Relaxed surfaces of AgBi5Ta4O18 (Pmc21)

Miller indices refer to the conventional cell with roughly a = 25.3 Å, b = 5.5 Å, c = 5.5 Å. A slab's termination, or an adsorbate's site, needn't be the most stable one. Unless it was free, the lattice is the bulk crystal's, which may come from another functional.

A (100) slab (2 Ag, 10 Bi, 36 O and 8 Ta atoms), relaxed in r2SCAN:
56
Lattice="5.4502 0 0 0 5.5241 0 0 0 40.8503" pbc="T T F"
O 3.651 0.177 7.502
Ag 1.468 0.223 7.557
O 0.233 1.515 9.057
O 0.222 4.292 9.111
Ta 4.162 0.076 9.225
Ta 1.426 2.866 9.722
O 2.864 4.215 9.74
O 2.903 1.56 9.869
O 4.595 0.256 11.403
O 0.957 2.893 11.508
Bi 4.112 2.242 12.1
Bi 1.133 5.282 12.309
O 2.731 1.249 13.651
O 0.006 1.28 13.684
O 2.666 4.02 13.739
O 5.44 4.087 13.749
Bi 1.387 2.636 14.781
Bi 3.977 5.332 14.806
O 3.902 2.792 16.309
O 1.557 5.498 16.314
Ta 1.395 0.012 18.079
Ta 4.058 2.778 18.077
O 0.253 1.714 18.334
O 5.198 4.478 18.346
O 2.873 1.304 18.616
O 2.581 4.067 18.634
O 0.99 0.211 20.425
Bi 1.209 2.4 20.427
O 4.46 2.973 20.425
Bi 4.241 5.162 20.423
O 2.869 1.305 22.216
O 2.577 4.066 22.234
O 0.252 1.716 22.504
O 5.198 4.476 22.516
Ta 1.392 0.016 22.773
Ta 4.056 2.774 22.771
O 1.548 0.029 24.541
O 3.893 2.736 24.536
Bi 1.473 2.57 26.044
Bi 4.063 5.398 26.07
O 0.01 1.325 27.101
O 2.784 1.258 27.111
O 2.719 4.011 27.199
O 5.444 4.042 27.166
Bi 4.318 2.52 28.541
Bi 1.338 5.004 28.75
O 4.493 0.131 29.342
O 0.855 3.018 29.447
O 2.547 4.322 30.981
Ta 4.025 0.104 31.129
O 2.587 1.453 31.11
Ta 1.288 2.838 31.626
O 5.228 1.53 31.739
O 5.217 4.277 31.794
O 1.799 2.939 33.349
Ag 3.982 2.985 33.293
